Relaxed structures from a DFT study of CHNH adsorbed on Si/Ti-terminated Ti5Si3(0001)

They can include metastable forms and reference structures, such as a clean host or a free molecule. Learned potentials proposed many of the starting structures, and made any amorphous part.

A slab (CH2NSi36Ti54, net moment 1.4 μB), relaxed in rev-vdW-DF2 with the first 48 atoms held:
94
Lattice="12.894 0 0 -6.447 11.1665 0 0 0 22.5" pbc="T T F"
Si 6.447 0.807 6
Si 2.525 1.458 6
Si 10.369 1.458 6
Ti 0 1.858 6
Ti 4.838 2.793 6
Ti 8.056 2.793 6
Si 0 4.529 6
Si 3.922 5.18 6
Si 8.972 5.18 6
Ti 6.447 5.58 6
Ti -1.609 6.515 6
Ti 1.609 6.515 6
Si 6.447 8.251 6
Si -2.525 8.902 6
Si 2.525 8.902 6
Ti 0 9.303 6
Ti -4.838 10.237 6
Ti 4.838 10.237 6
Ti 4.298 0 7.276
Ti 8.596 0 7.276
Ti -2.149 3.722 7.276
Ti 2.149 3.722 7.276
Ti -4.298 7.444 7.276
Ti 4.298 7.444 7.276
Ti 1.609 0.929 8.552
Ti 11.285 0.929 8.552
Ti 6.447 1.864 8.552
Si 3.922 2.264 8.552
Si 8.972 2.264 8.552
Si 0 2.915 8.552
Ti 4.838 4.651 8.552
Ti 8.056 4.651 8.552
Ti 0 5.586 8.552
Si -2.525 5.987 8.552
Si 2.525 5.987 8.552
Si 6.447 6.637 8.552
Ti -1.609 8.373 8.552
Ti 1.609 8.373 8.552
Ti 6.447 9.308 8.552
Si -3.922 9.709 8.552
Si 3.922 9.709 8.552
Si 0 10.36 8.552
Ti 4.298 0 9.829
Ti 8.596 0 9.829
Ti -2.149 3.722 9.829
Ti 2.149 3.722 9.829
Ti -4.298 7.444 9.829
Ti 4.298 7.444 9.829
Ti 8.031 2.792 11.03
Ti 6.433 5.559 11.03
Si 6.451 0.755 11.119
Si 2.554 1.475 11.09
Si 10.323 1.476 11.133
Ti -0.013 1.825 11.081
Ti 4.908 2.834 11.127
Si -0.006 4.495 11.084
Si 3.878 5.21 11.12
Si 8.987 5.189 11.1
Ti -1.587 6.528 11.083
Ti 1.564 6.526 11.073
Si 6.439 8.203 11.134
Si -2.558 8.914 11.084
Si 2.531 8.905 11.056
Ti -0.013 9.259 11.074
Ti -4.873 10.243 11.08
Ti 4.858 10.25 11.092
Ti 2.118 3.719 12.526
Ti -2.13 3.755 12.539
Ti -4.26 7.443 12.538
Ti 4.217 7.495 12.538
Ti -2.165 11.141 12.526
Ti 2.152 11.072 12.538
Ti 1.578 0.91 13.432
Ti 7.798 4.502 13.369
Ti 11.312 0.909 13.486
Ti 6.465 1.837 13.547
Si 9.035 2.205 13.508
Ti 4.825 4.679 13.547
Ti -0.031 5.568 13.466
Si 6.428 6.721 13.507
Ti -1.64 8.354 13.465
Ti 1.599 8.367 13.455
Ti 6.444 9.342 13.486
Si 3.948 2.279 13.604
Si -0.004 2.874 13.699
Si -2.532 5.982 13.7
Si 2.47 5.995 13.663
Si -3.959 9.726 13.697
Si -0.02 10.306 13.665
Si 3.964 9.733 13.758
N 6.366 3.675 14.713
C 5.153 2.973 14.944
H 6.824 3.939 15.6
H 4.883 2.814 15.996

A slab (CH2NSi36Ti54, net moment 1.1 μB), relaxed in rev-vdW-DF2 with the first 48 atoms held:
94
Lattice="12.894 0 0 -6.447 11.1665 0 0 0 22.5" pbc="T T F"
Si 6.447 0.807 6
Si 2.525 1.458 6
Si 10.369 1.458 6
Ti 0 1.858 6
Ti 4.838 2.793 6
Ti 8.056 2.793 6
Si 0 4.529 6
Si 3.922 5.18 6
Si 8.972 5.18 6
Ti 6.447 5.58 6
Ti -1.609 6.515 6
Ti 1.609 6.515 6
Si 6.447 8.251 6
Si -2.525 8.902 6
Si 2.525 8.902 6
Ti 0 9.303 6
Ti -4.838 10.237 6
Ti 4.838 10.237 6
Ti 4.298 0 7.276
Ti 8.596 0 7.276
Ti -2.149 3.722 7.276
Ti 2.149 3.722 7.276
Ti -4.298 7.444 7.276
Ti 4.298 7.444 7.276
Ti 1.609 0.929 8.552
Ti 11.285 0.929 8.552
Ti 6.447 1.864 8.552
Si 3.922 2.264 8.552
Si 8.972 2.264 8.552
Si 0 2.915 8.552
Ti 4.838 4.651 8.552
Ti 8.056 4.651 8.552
Ti 0 5.586 8.552
Si -2.525 5.987 8.552
Si 2.525 5.987 8.552
Si 6.447 6.637 8.552
Ti -1.609 8.373 8.552
Ti 1.609 8.373 8.552
Ti 6.447 9.308 8.552
Si -3.922 9.709 8.552
Si 3.922 9.709 8.552
Si 0 10.36 8.552
Ti 4.298 0 9.829
Ti 8.596 0 9.829
Ti -2.149 3.722 9.829
Ti 2.149 3.722 9.829
Ti -4.298 7.444 9.829
Ti 4.298 7.444 9.829
Ti -1.598 6.536 11.022
Ti 1.598 6.536 11.022
Si 6.447 0.755 11.123
Si 2.547 1.476 11.076
Si 10.346 1.477 11.077
Ti 0 1.835 11.082
Ti 4.861 2.815 11.087
Ti 8.032 2.815 11.085
Si 0 4.511 11.104
Si 3.884 5.21 11.135
Si 9.01 5.209 11.135
Ti 6.447 5.555 11.09
Si 6.447 8.24 11.06
Si -2.571 8.923 11.107
Si 2.571 8.922 11.106
Ti 0 9.215 11.097
Ti -4.872 10.268 11.078
Ti 4.871 10.268 11.079
Ti 4.258 0.028 12.534
Ti 8.637 0.026 12.533
Ti 2.137 3.68 12.539
Ti 10.759 3.681 12.538
Ti 4.369 7.491 12.543
Ti 8.524 7.49 12.542
Ti 6.447 1.904 13.45
Ti 0 5.829 13.417
Ti 1.613 0.959 13.463
Ti 11.282 0.96 13.463
Ti 4.867 4.638 13.485
Ti 8.027 4.638 13.485
Si -2.599 5.963 13.501
Si 2.6 5.962 13.501
Ti -1.615 8.37 13.508
Ti 1.615 8.371 13.509
Ti 6.448 9.308 13.46
Si 0 10.389 13.516
Si 3.957 2.291 13.716
Si 8.938 2.291 13.713
Si 0.001 2.916 13.699
Si 6.447 6.59 13.746
Si -3.963 9.745 13.685
Si 3.966 9.746 13.688
C 0 7.453 14.726
N 0.002 8.848 14.907
H -0.001 6.858 15.663
H 0.001 9.206 15.869

A slab (CH2NSi36Ti54, net moment 2.4 μB), relaxed in rev-vdW-DF2 with the first 48 atoms held:
94
Lattice="12.894 0 0 -6.447 11.1665 0 0 0 22.5" pbc="T T F"
Si 6.447 0.807 6
Si 2.525 1.458 6
Si 10.369 1.458 6
Ti 0 1.858 6
Ti 4.838 2.793 6
Ti 8.056 2.793 6
Si 0 4.529 6
Si 3.922 5.18 6
Si 8.972 5.18 6
Ti 6.447 5.58 6
Ti -1.609 6.515 6
Ti 1.609 6.515 6
Si 6.447 8.251 6
Si -2.525 8.902 6
Si 2.525 8.902 6
Ti 0 9.303 6
Ti -4.838 10.237 6
Ti 4.838 10.237 6
Ti 4.298 0 7.276
Ti 8.596 0 7.276
Ti -2.149 3.722 7.276
Ti 2.149 3.722 7.276
Ti -4.298 7.444 7.276
Ti 4.298 7.444 7.276
Ti 1.609 0.929 8.552
Ti 11.285 0.929 8.552
Ti 6.447 1.864 8.552
Si 3.922 2.264 8.552
Si 8.972 2.264 8.552
Si 0 2.915 8.552
Ti 4.838 4.651 8.552
Ti 8.056 4.651 8.552
Ti 0 5.586 8.552
Si -2.525 5.987 8.552
Si 2.525 5.987 8.552
Si 6.447 6.637 8.552
Ti -1.609 8.373 8.552
Ti 1.609 8.373 8.552
Ti 6.447 9.308 8.552
Si -3.922 9.709 8.552
Si 3.922 9.709 8.552
Si 0 10.36 8.552
Ti 4.298 0 9.829
Ti 8.596 0 9.829
Ti -2.149 3.722 9.829
Ti 2.149 3.722 9.829
Ti -4.298 7.444 9.829
Ti 4.298 7.444 9.829
Ti -0.012 1.839 11.022
Ti -4.86 10.237 11.022
Si 6.442 0.778 11.076
Si 2.541 1.467 11.103
Si 10.329 1.488 11.108
Ti 4.858 2.805 11.083
Ti 8.013 2.808 11.079
Si -0.006 4.481 11.134
Si 3.895 5.19 11.076
Si 8.982 5.186 11.06
Ti 6.438 5.536 11.079
Ti -1.587 6.528 11.09
Ti 1.579 6.525 11.086
Si 6.453 8.201 11.108
Si -2.569 8.921 11.134
Si 2.571 8.928 11.123
Ti -0.007 9.271 11.086
Ti 4.914 10.281 11.097
Ti 4.329 0.033 12.538
Ti 8.553 0.021 12.534
Ti 2.193 3.732 12.538
Ti 10.671 3.762 12.542
Ti 4.295 7.397 12.534
Ti 8.593 7.36 12.542
Ti 1.403 0.81 13.418
Ti 1.576 8.354 13.448
Ti 11.288 0.936 13.509
Ti 6.424 1.846 13.463
Si -0.015 2.992 13.501
Ti 4.811 4.64 13.463
Ti 8.059 4.653 13.46
Ti -0.002 5.618 13.484
Ti -1.583 8.355 13.484
Ti 6.454 9.307 13.509
Si -3.864 9.657 13.501
Si 3.898 9.695 13.516
Si 3.924 2.265 13.701
Si 8.92 2.283 13.687
Si -2.482 6.011 13.747
Si 2.485 6.004 13.715
Si 6.438 6.584 13.687
Si -0.005 10.317 13.714
C 6.444 11.165 14.725
N 5.236 10.468 14.91
H 0.516 0.298 15.659
H 4.93 10.291 15.873
